Relaxed structures: Fd-3m LaRh2(111) on P6/mmm TiB2(0001)

1 cell of LaRh2(111) on 3 of TiB2(0001), with [1-10] along [1-100]; the film is strained by −2.8% and −2.8% in the plane and +2.6% along its normal. The learned potential PET-MAD placed the film on the substrate, for up to three pairs of terminations. DFT then relaxed up to 6 Å on each side of the interface, with the rest of the substrate held and the rest of the film rigid, and the same atoms of each slab alone.

The interface (24 B, 6 La, 12 Rh and 12 Ti atoms), relaxed in r2SCAN+rVV10:
54
Lattice="0 5.2419 0 -4.5396 -2.621 0 0 0 40.32" pbc="T T F"
Ti -3.029 0 7.391
Ti -0.003 0 7.391
Ti -1.516 2.621 7.391
B -3.029 -1.748 8.963
B -1.516 -0.875 8.963
B -1.515 0.873 8.963
B -3.029 1.746 8.963
B -0.002 1.746 8.963
B -0.002 3.494 8.963
Ti -3.027 0 10.591
Ti -0.001 0 10.591
Ti -1.514 2.621 10.591
B -3.026 -1.747 12.185
B -1.513 -0.874 12.185
B -1.513 0.874 12.185
B -3.026 1.747 12.185
B 0 1.747 12.185
B 0 3.495 12.185
Ti -3.026 0 13.794
Ti 0 0 13.794
Ti -1.513 2.621 13.794
B -1.513 0.875 15.4
B -3.026 1.748 15.4
B -0.001 1.748 15.4
B -3.025 3.494 15.4
B 0 3.494 15.4
B -1.514 4.367 15.4
Ti -3.026 0 17.016
Ti 0 0 17.02
Ti -1.512 2.622 17.034
B -3.033 -1.748 18.572
B -4.537 -0.88 18.572
B -1.509 -0.869 18.571
B -4.537 0.88 18.571
B -1.51 0.868 18.572
B -3.033 1.748 18.572
Rh -1.513 2.62 20.074
La -3.026 -0.002 20.782
Rh -0.75 1.297 22.388
Rh -3.036 2.616 22.397
Rh -0.75 3.941 22.391
La -3.023 0.003 24.073
Rh -4.537 -2.615 24.673
La -1.507 2.628 25.196
Rh -3.779 -1.301 26.918
Rh -1.508 0.008 26.919
Rh -3.776 1.32 26.918
La -1.512 2.631 28.56
Rh -3.024 0.009 29.225
La -4.537 -2.612 29.682
Rh -2.247 1.329 31.43
Rh -0.004 2.627 31.432
Rh -2.252 3.92 31.421
La -4.535 -2.607 32.93

The strained slab of Fd-3m LaRh2(111) alone (6 La and 12 Rh atoms), relaxed in r2SCAN+rVV10:
18
Lattice="0 5.2419 0 -4.5396 -2.621 0 0 0 25.92" pbc="T T F"
Rh -1.513 2.623 6.623
La -3.018 0.008 6.893
Rh -0.741 1.311 8.729
Rh -3.025 2.626 8.738
Rh -0.748 3.941 8.742
La -3.019 0.006 10.384
Rh -4.537 -2.62 10.981
La -1.508 2.624 11.56
Rh -3.778 -1.302 13.251
Rh -1.507 0.007 13.252
Rh -3.775 1.318 13.251
La -1.511 2.63 14.893
Rh -3.023 0.007 15.558
La -4.536 -2.613 16.015
Rh -2.246 1.327 17.764
Rh -0.003 2.626 17.765
Rh -2.251 3.918 17.754
La -4.534 -2.609 19.263

The interface (24 B, 6 La, 12 Rh and 12 Ti atoms), relaxed in r2SCAN+rVV10:
54
Lattice="0 5.2419 0 -4.5396 -2.621 0 0 0 40.32" pbc="T T F"
B -1.516 0.871 7.139
B -3.028 1.745 7.139
B -0.001 1.745 7.139
B -3.029 3.492 7.139
B -0.003 3.492 7.139
B -1.514 4.366 7.139
Ti -3.028 -0.002 8.635
Ti -1.515 2.619 8.635
Ti -0.002 5.24 8.635
B -1.514 0.873 10.273
B -3.027 1.746 10.273
B 0 1.746 10.273
B -3.027 3.494 10.273
B 0 3.494 10.273
B -1.513 4.367 10.273
Ti -3.026 0 11.874
Ti 0 0 11.874
Ti -1.513 2.621 11.874
B -3.026 -1.747 13.483
B -1.513 -0.874 13.483
B -1.513 0.874 13.483
B -3.026 1.747 13.483
B 0 1.747 13.483
B 0 3.495 13.483
Ti -3.029 -0.001 15.087
Ti -4.536 2.618 15.09
Ti -1.514 2.625 15.088
B -4.538 -0.875 16.714
B -4.539 0.874 16.727
B -1.512 0.873 16.679
B -3.026 1.749 16.713
B -3.026 3.494 16.711
B -1.514 4.367 16.714
Ti -2.978 0.026 18.273
Ti -0.05 0.03 18.277
Ti -1.51 2.564 18.276
Rh -1.536 0.868 20.271
La -3.039 -1.746 21.092
Rh -0.709 4.829 22.593
Rh -3.049 0.8 22.69
Rh -0.83 2.213 22.677
La -3.053 -1.743 24.348
Rh -0.038 3.509 24.918
La -1.542 0.883 25.467
Rh -3.814 -0.416 27.167
Rh -3.817 2.205 27.167
Rh -1.546 3.514 27.168
La -1.55 0.895 28.809
Rh -3.062 -1.727 29.474
La -0.036 3.515 29.931
Rh -2.285 -0.407 31.679
Rh -0.042 0.891 31.681
Rh -2.29 2.184 31.67
La -0.033 3.52 33.179
